Relaxed surfaces of OsB (P-6m2)

Miller indices refer to the conventional cell with roughly a = 2.9 Å, c = 2.9 Å. A slab's termination, or an adsorbate's site, needn't be the most stable one. Unless it was free, the lattice is the bulk crystal's, which may come from another functional.

A (10-10) slab (6 B and 6 Os atoms), relaxed in r2SCAN with the first 4 atoms held:
12
Lattice="2.8664 0 0 0 2.8826 0 0 0 27.6941" pbc="T T F"
Os 0 0 12.183
B 1.433 1.441 13.015
Os 0 1.441 14.679
B 1.433 0 15.511
Os 0 0 7.315
B 1.433 1.441 7.933
Os 0 1.441 9.686
B 1.433 0 10.515
Os 0 0 17.177
B 1.433 1.441 18
Os 0 1.441 19.705
B 1.433 0 20.398

A (10-11) slab (16 B and 16 Os atoms), relaxed in r2SCAN with the first 12 atoms held:
32
Lattice="4.0652 0 0 2.0211 5.3907 0 0 0 29.4402" pbc="T T F"
B 3.009 1.141 12.838
B 1.987 3.836 12.838
Os 0.976 0.37 13.151
Os 4.019 3.065 13.151
B 0.965 1.907 14.72
B 4.008 4.603 14.72
Os 2.997 1.137 15.034
Os 1.975 3.832 15.034
B 2.986 2.674 16.603
B 6.029 5.369 16.603
Os 0.953 1.903 16.916
Os 3.996 4.598 16.916
B 2.998 4.275 7.247
Os 1.895 0.78 7.611
Os 5.118 3.432 7.566
B 5.031 5.015 8.982
B 1.963 2.279 9.087
Os 4.029 1.514 9.39
Os 3.017 4.226 9.409
B 0.976 0.379 10.947
B 4.022 3.055 10.937
Os 1.991 2.301 11.278
Os 5.041 4.991 11.265
B 1.996 0.752 18.506
B 5.033 3.455 18.507
Os 2.987 2.678 18.757
Os 6.038 5.362 18.808
Os 2.028 0.792 20.578
B 4.083 1.475 20.559
Os 5.027 3.422 20.594
B 3.005 4.344 20.675
B 2.979 2.701 21.116

A (11-20) slab (11 B and 11 Os atoms), relaxed in r2SCAN:
22
Lattice="2.8664 0 0 0 4.9928 0 0 0 28.7929" pbc="T T F"
B 1.433 3.441 7.316
Os 0 4.917 7.292
B 1.433 0.849 8.596
Os 0 2.481 8.63
Os 0 0.002 10.07
B 1.433 3.334 10.082
B 1.433 0.82 11.511
Os 0 2.49 11.521
B 1.433 3.32 12.955
Os 0 4.984 12.954
B 1.433 0.823 14.396
Os 0 2.488 14.396
B 1.433 3.32 15.838
Os 0 4.984 15.839
B 1.433 0.82 17.282
Os 0 2.49 17.272
Os 0 0.002 18.723
B 1.433 3.334 18.711
B 1.433 0.849 20.197
Os 0 2.481 20.163
B 1.433 3.441 21.476
Os 0 4.917 21.501

A (30-31) slab (15 B and 15 Os atoms), relaxed in r2SCAN with the first 12 atoms held:
30
Lattice="2.8826 0 0 1.4413 8.9542 0 0 0 25.9675" pbc="T T F"
B 2.883 0.448 10.786
Os 1.441 4.809 11.186
B 2.883 3.201 11.585
Os 1.441 7.562 11.985
B 2.883 5.954 12.384
Os 2.883 1.361 12.784
B 2.883 8.707 13.184
Os 2.883 4.114 13.583
B 1.441 2.505 13.983
Os 2.883 6.866 14.382
B 1.441 5.258 14.782
Os 1.441 0.665 15.181
Os 1.441 8.836 7.292
B 2.883 7.282 7.664
Os 2.883 2.701 8.143
B 1.441 1.109 8.299
Os 2.883 5.499 8.825
B 1.441 3.941 9.079
Os 2.883 8.251 9.617
B 1.441 6.641 9.984
Os 1.441 2.05 10.386
B 1.441 8.012 15.596
Os 1.441 3.442 15.953
B 2.883 1.816 16.348
Os 1.441 6.138 16.797
B 2.883 4.55 17.308
Os 1.441 8.859 17.595
B 2.883 7.344 17.803
Os 2.883 2.641 18.227
B 1.441 1.242 18.638
